Relaxed structures from a DFT study of gaseous Ir(MeCp)2; name: bis(methylcyclopentadienyl)iridium

They can include metastable forms and fragments. An ion may have rearranged or come apart. Learned potentials proposed many of the starting structures.

The neutral form of Ir(MeCp)2 (12 C, 14 H and 1 Ir atoms, doublet), relaxed in ωB97X-D3(BJ):
27
pbc="F F F"
Ir 0.383 0.584 0.275
C -1.898 1.146 0.981
C -1.516 -0.221 1.171
C -2.26 -1.423 0.663
C -0.42 -0.266 2.116
C -0.013 1.081 2.368
C -0.866 1.932 1.576
H -2.672 1.502 0.303
H -1.594 -2.296 0.591
H -2.683 -1.232 -0.334
H -3.089 -1.682 1.341
H -0.013 -1.167 2.572
H 0.769 1.409 3.051
H -0.801 3.02 1.549
C 2.191 -0.557 -0.68
C 1.001 -0.549 -1.508
C 0.301 -1.765 -2.041
C 0.754 0.81 -1.898
C 1.673 1.633 -1.171
C 2.6 0.771 -0.474
H 2.642 -1.448 -0.244
H 0.313 -2.58 -1.302
H -0.749 -1.54 -2.282
H 0.792 -2.131 -2.958
H -0.017 1.15 -2.589
H 1.745 2.718 -1.232
H 3.426 1.102 0.154

The cation of Ir(MeCp)2 (12 C, 14 H and 1 Ir atoms, charge +1, singlet), relaxed in ωB97X-D3(BJ):
27
pbc="F F F"
Ir 0.36 0.588 0.258
C -1.673 1.117 0.809
C -1.445 -0.26 1.157
C -2.216 -1.444 0.662
C -0.37 -0.277 2.112
C 0.049 1.073 2.358
C -0.759 1.937 1.549
H -2.422 1.474 0.102
H -1.592 -2.348 0.652
H -2.604 -1.269 -0.351
H -3.074 -1.63 1.327
H 0.051 -1.17 2.574
H 0.843 1.385 3.035
H -0.689 3.023 1.503
C 2.021 -0.547 -0.558
C 0.946 -0.553 -1.513
C 0.254 -1.759 -2.069
C 0.7 0.817 -1.874
C 1.621 1.653 -1.16
C 2.44 0.807 -0.344
H 2.447 -1.43 -0.081
H 0.245 -2.582 -1.341
H -0.781 -1.527 -2.356
H 0.785 -2.107 -2.969
H -0.058 1.159 -2.579
H 1.685 2.739 -1.225
H 3.237 1.135 0.322

The anion of Ir(MeCp)2 (12 C, 14 H and 1 Ir atoms, charge -1, singlet), relaxed in ωB97X-D3(BJ):
27
pbc="F F F"
Ir 0.106 0.744 0.2
C -2.089 0.896 0.742
C -1.489 -0.29 1.304
C -1.925 -1.701 1.022
C -0.521 0.109 2.288
C -0.425 1.538 2.207
C -1.43 2.031 1.305
H -2.904 0.908 0.018
H -1.08 -2.397 1.14
H -2.29 -1.794 -0.013
H -2.735 -2.019 1.703
H 0.061 -0.553 2.929
H 0.255 2.159 2.792
H -1.636 3.078 1.084
C 2.282 -0.908 -0.998
C 0.909 -0.45 -1.401
C 0.028 -1.34 -2.247
C 0.972 1.013 -1.578
C 2.026 1.342 -0.602
C 2.949 0.165 -0.52
H 2.622 -1.95 -1.009
H -0.233 -2.272 -1.716
H -0.917 -0.827 -2.491
H 0.518 -1.63 -3.2
H 0.591 1.614 -2.415
H 2.41 2.362 -0.48
H 3.945 0.172 -0.064
